Relaxed structures: Fe3Al4

The amount of Au in Fe3Al4 was varied, by putting it in place of one Fe atom (next to 8 Al and 4 Fe) in cells of 42 and 21 atoms. In each cell the atoms and the lattice relaxed.

Au substituting for Fe (next to 8 Al and 4 Fe) in Fe3Al4 (C2/m), 5.56% Au, spin-polarized, relaxed in PBEsol:
{"group": "C2/m", "cell": {"a": 15.715, "b": 7.531, "c": 10.052, "beta": 110.8}, "sites": [["Al", "4i", 0.034, 0, 0.7601], ["Al", "4i", 0.0434, 0.5, 0.2834], ["Al", "4i", 0.1728, 0.5, 0.6257], ["Al", "4i", 0.1782, 0, 0.1436], ["Al", "8j", 0.0752, 0.3062, 0.9611], ["Al", "8j", 0.0767, 0.2055, 0.4669], ["Al", "8j", 0.2264, 0.1807, 0.8745], ["Al", "8j", 0.2285, 0.3187, 0.3748], ["Au", "2a", 0, 0, 0], ["Fe", "2d", 0, 0.5, 0.5], ["Fe", "4i", 0.1522, 0.5, 0.1632], ["Fe", "4i", 0.1524, 0, 0.663], ["Fe", "4i", 0.1782, 0, 0.3998], ["Fe", "4i", 0.1801, 0.5, 0.8976], ["Fe", "8j", 0.0779, 0.2986, 0.7096], ["Fe", "8j", 0.0809, 0.2132, 0.2161]]}

Au substituting for Fe (next to 8 Al and 4 Fe) in Fe3Al4 (C2/m), 11.1% Au, spin-polarized, relaxed in PBEsol:
{"group": "C2/m", "cell": {"a": 10.06, "b": 7.622, "c": 7.727, "beta": 107.47}, "sites": [["Al", "4i", 0.0378, 0, 0.3527], ["Al", "4i", 0.2301, 0.5, 0.935], ["Al", "8j", 0.1134, 0.3007, 0.1548], ["Al", "8j", 0.1471, 0.3195, 0.5431], ["Au", "2a", 0, 0, 0], ["Fe", "4i", 0.0113, 0.5, 0.6951], ["Fe", "4i", 0.2187, 0, 0.6417], ["Fe", "8j", 0.1332, 0.2153, 0.8352]]}

Au substituting for Fe (next to 8 Al and 4 Fe) in Fe3Al4 (C2/m), 11.1% Au, spin-polarized, relaxed in HSE06 (doubtful):
{"group": "C2/m", "cell": {"a": 10.41, "b": 7.649, "c": 7.867, "beta": 107.92}, "sites": [["Al", "4i", 0.0414, 0, 0.3527], ["Al", "4i", 0.2374, 0.5, 0.9419], ["Al", "8j", 0.1133, 0.3002, 0.1515], ["Al", "8j", 0.1444, 0.3207, 0.5322], ["Au", "2a", 0, 0, 0], ["Fe", "4i", 0.0198, 0.5, 0.7045], ["Fe", "4i", 0.2158, 0, 0.6464], ["Fe", "8j", 0.1299, 0.2155, 0.827]]}

Au substituting for Fe (next to 8 Al and 4 Fe) in Fe3Al4 (C2/m), 11.1% Au, spin-polarized, relaxed in HISS (doubtful):
{"group": "C2/m", "cell": {"a": 10.49, "b": 7.675, "c": 7.864, "beta": 108.2}, "sites": [["Al", "4i", 0.0401, 0, 0.3505], ["Al", "4i", 0.2389, 0.5, 0.9412], ["Al", "8j", 0.112, 0.2982, 0.1523], ["Al", "8j", 0.1437, 0.3192, 0.5301], ["Au", "2a", 0, 0, 0], ["Fe", "4i", 0.0196, 0.5, 0.7029], ["Fe", "4i", 0.217, 0, 0.6442], ["Fe", "8j", 0.1323, 0.2148, 0.8303]]}
